Relaxed structures: Ag2HgSiS4

Biaxial strain was applied to Ag2HgSiS4 in the (001) plane. Positive strain is tensile. Indices refer to the conventional cell of the ordered crystal (Pmn21). The atoms and the rest of the lattice relaxed, so that the only stress is the imposed one.

Ag2HgSiS4 (Pmn21), -1.5% biaxial strain in the (001) plane, relaxed in HSE06 (VASP):
{"group": "Pmn2_1", "cell": {"a": 7.585, "b": 6.967, "c": 6.708}, "sites": [["Ag", "4b", 0.244, 0.8288, 0.9947], ["Hg", "2a", 0, 0.6322, 0.5103], ["S", "2a", 0, 0.3167, 0.6999], ["S", "2a", 0, 0.6106, 0.129], ["S", "4b", 0.2257, 0.1741, 0.1209], ["Si", "2a", 0, 0.3263, 0.0165]]}

Ag2HgSiS4 (Pmn21), -1.5% biaxial strain in the (001) plane, relaxed in PBEsol (GPAW):
{"group": "Pmn2_1", "cell": {"a": 7.538, "b": 6.805, "c": 6.666}, "sites": [["Ag", "4b", 0.2455, 0.8251, 0.9921], ["Hg", "2a", 0, 0.6307, 0.5078], ["S", "2a", 0, 0.3088, 0.6976], ["S", "2a", 0, 0.6187, 0.1275], ["S", "4b", 0.2286, 0.1684, 0.1258], ["Si", "2a", 0, 0.3239, 0.018]]}

Ag2HgSiS4 (Pmn21), -1.5% biaxial strain in the (001) plane, relaxed in r2SCAN (VASP):
{"group": "Pmn2_1", "cell": {"a": 7.556, "b": 6.922, "c": 6.731}, "sites": [["Ag", "4b", 0.2438, 0.8265, 0.9918], ["Hg", "2a", 0, 0.628, 0.5079], ["S", "2a", 0, 0.3121, 0.7025], ["S", "2a", 0, 0.6112, 0.1282], ["S", "4b", 0.2271, 0.1709, 0.1232], ["Si", "2a", 0, 0.3234, 0.0182]]}

Ag2HgSiS4 (Pmn21), -3% biaxial strain in the (001) plane, relaxed in HSE06 (VASP):
{"group": "Pmn2_1", "cell": {"a": 7.469, "b": 6.861, "c": 6.797}, "sites": [["Ag", "4b", 0.2461, 0.8266, 0.9891], ["Hg", "2a", 0, 0.6287, 0.5061], ["S", "2a", 0, 0.3154, 0.7065], ["S", "2a", 0, 0.6127, 0.1318], ["S", "4b", 0.2278, 0.1721, 0.1232], ["Si", "2a", 0, 0.3257, 0.0181]]}

Ag2HgSiS4 (Pmn21), -3% biaxial strain in the (001) plane, relaxed in PBEsol (GPAW):
{"group": "Pmn2_1", "cell": {"a": 7.423, "b": 6.701, "c": 6.766}, "sites": [["Ag", "4b", 0.2488, 0.8233, 0.9864], ["Hg", "2a", 0, 0.6242, 0.5025], ["S", "2a", 0, 0.3067, 0.7054], ["S", "2a", 0, 0.6218, 0.1301], ["S", "4b", 0.2312, 0.1674, 0.128], ["Si", "2a", 0, 0.3237, 0.0202]]}

Ag2HgSiS4 (Pmn21), -3% biaxial strain in the (001) plane, relaxed in r2SCAN (VASP):
{"group": "Pmn2_1", "cell": {"a": 7.441, "b": 6.817, "c": 6.83}, "sites": [["Ag", "4b", 0.2475, 0.8246, 0.9861], ["Hg", "2a", 0, 0.6224, 0.5021], ["S", "2a", 0, 0.3108, 0.7102], ["S", "2a", 0, 0.6143, 0.1306], ["S", "4b", 0.2297, 0.1696, 0.1257], ["Si", "2a", 0, 0.323, 0.0205]]}

Ag2HgSiS4 (Pmn21), -4.5% biaxial strain in the (001) plane, relaxed in HSE06 (VASP):
{"group": "Pmn2_1", "cell": {"a": 7.354, "b": 6.755, "c": 6.893}, "sites": [["Ag", "4b", 0.249, 0.8246, 0.9837], ["Hg", "2a", 0, 0.6241, 0.5012], ["S", "2a", 0, 0.3141, 0.7135], ["S", "2a", 0, 0.6154, 0.1341], ["S", "4b", 0.2302, 0.1704, 0.1254], ["Si", "2a", 0, 0.3251, 0.0199]]}

Ag2HgSiS4 (Pmn21), -4.5% biaxial strain in the (001) plane, relaxed in PBEsol (GPAW):
{"group": "Pmn2_1", "cell": {"a": 7.308, "b": 6.598, "c": 6.871}, "sites": [["Ag", "4b", 0.2467, 0.1786, 0.4809], ["Hg", "2a", 0, 0.6164, 0.4968], ["S", "2a", 0, 0.3046, 0.7136], ["S", "2a", 0, 0.6258, 0.1322], ["S", "4b", 0.2342, 0.1667, 0.13], ["Si", "2a", 0, 0.3238, 0.0226]]}

Ag2HgSiS4 (Pmn21), -4.5% biaxial strain in the (001) plane, relaxed in r2SCAN (VASP):
{"group": "Pmn2_1", "cell": {"a": 7.326, "b": 6.712, "c": 6.933}, "sites": [["Ag", "4b", 0.2474, 0.1776, 0.4808], ["Hg", "2a", 0, 0.6167, 0.4961], ["S", "2a", 0, 0.3101, 0.7181], ["S", "2a", 0, 0.618, 0.1325], ["S", "4b", 0.2325, 0.1683, 0.1279], ["Si", "2a", 0, 0.3227, 0.0228]]}

Ag2HgSiS4 (Pmn21), -4.5% biaxial strain in the (001) plane, other dimensions held, relaxed in HSE06 (VASP):
{"group": "Pmn2_1", "cell": {"a": 7.354, "b": 6.755, "c": 6.628}, "sites": [["Ag", "4b", 0.2431, 0.8238, 0.9885], ["Hg", "2a", 0, 0.6279, 0.5096], ["S", "2a", 0, 0.3107, 0.7027], ["S", "2a", 0, 0.6113, 0.1329], ["S", "4b", 0.2297, 0.1674, 0.1229], ["Si", "2a", 0, 0.3223, 0.0188]]}

Ag2HgSiS4 (Pmn21), -4.5% biaxial strain in the (001) plane, other dimensions held, relaxed in PBEsol (GPAW):
{"group": "Pmn2_1", "cell": {"a": 7.308, "b": 6.598, "c": 6.573}, "sites": [["Ag", "4b", 0.2439, 0.819, 0.9849], ["Hg", "2a", 0, 0.6212, 0.5097], ["S", "2a", 0, 0.299, 0.7017], ["S", "2a", 0, 0.6191, 0.1334], ["S", "4b", 0.2335, 0.1626, 0.1254], ["Si", "2a", 0, 0.3205, 0.0213]]}

Ag2HgSiS4 (Pmn21), -4.5% biaxial strain in the (001) plane, other dimensions held, relaxed in r2SCAN (VASP):
{"group": "Pmn2_1", "cell": {"a": 7.326, "b": 6.712, "c": 6.638}, "sites": [["Ag", "4b", 0.2421, 0.8199, 0.985], ["Hg", "2a", 0, 0.6218, 0.5093], ["S", "2a", 0, 0.3046, 0.7054], ["S", "2a", 0, 0.611, 0.1335], ["S", "4b", 0.2317, 0.1638, 0.1238], ["Si", "2a", 0, 0.319, 0.0209]]}
